Relaxed point defects in Mg2Sn3SSe7 (P213)

Each is one defect in a periodic cell, named by the atoms that it adds and removes. Nearby atoms may have rearranged, and its site needn't be the most stable one. Unless it was free, the lattice is the bulk crystal's, which may come from another functional.

One interstitial Cu atom (CuMg8S4Se28Sn12), relaxed in r2SCAN+rVV10 with the lattice free:
53
Lattice="10.9737 -0.0056 -0.0056 -0.0055 10.9725 0.0054 -0.0056 0.0053 10.9748" pbc="T T T"
Mg 5.357 5.559 0.082
Sn 6.779 1.307 1.293
Se 1.405 4.104 1.331
Mg 9.668 4.158 1.322
Sn 1.276 6.754 1.299
Se 9.597 6.867 1.305
Sn 4.14 9.641 1.277
Se 6.866 9.564 1.339
Se 4.134 1.32 1.389
Se 9.515 1.425 1.372
Se 6.938 4.017 1.403
Se 1.428 9.481 1.425
S 3.95 6.965 1.489
S 7.002 1.483 3.944
Se 9.526 3.99 4.016
Se 6.812 6.808 4.035
Se 1.435 6.902 4.012
Se 4.013 9.488 4.004
Sn 9.684 1.258 4.058
Se 1.354 1.383 4.11
Se 4.1 4.05 4.087
Sn 6.817 4.16 4.113
Se 9.533 9.586 4.084
Sn 4.162 6.776 4.164
Mg 1.285 9.63 4.153
Mg 5.573 0.061 5.325
Mg 0.11 5.348 5.558
Mg 6.753 6.804 6.746
Sn 9.653 9.539 6.729
Sn 1.375 1.238 6.755
Se 9.604 1.312 6.804
Sn 4.14 4.143 6.803
Se 6.834 4.087 6.809
Se 4.044 6.787 6.817
Se 4.061 1.407 6.922
Se 9.486 6.854 6.899
Se 6.921 9.497 6.887
Se 1.323 9.567 6.879
S 1.49 3.92 6.98
Cu 8.233 2.686 8.178
S 9.428 9.425 9.412
Se 1.419 1.395 9.487
Se 4.031 3.984 9.514
Se 1.347 6.822 9.548
Se 6.895 6.885 9.476
Se 6.828 1.317 9.574
Se 9.599 4.082 9.581
Sn 9.605 6.778 9.635
Se 4.103 9.515 9.602
Sn 6.75 9.594 9.597
Mg 4.112 1.254 9.655
Sn 1.321 4.105 9.658
Mg 10.85 10.806 10.84
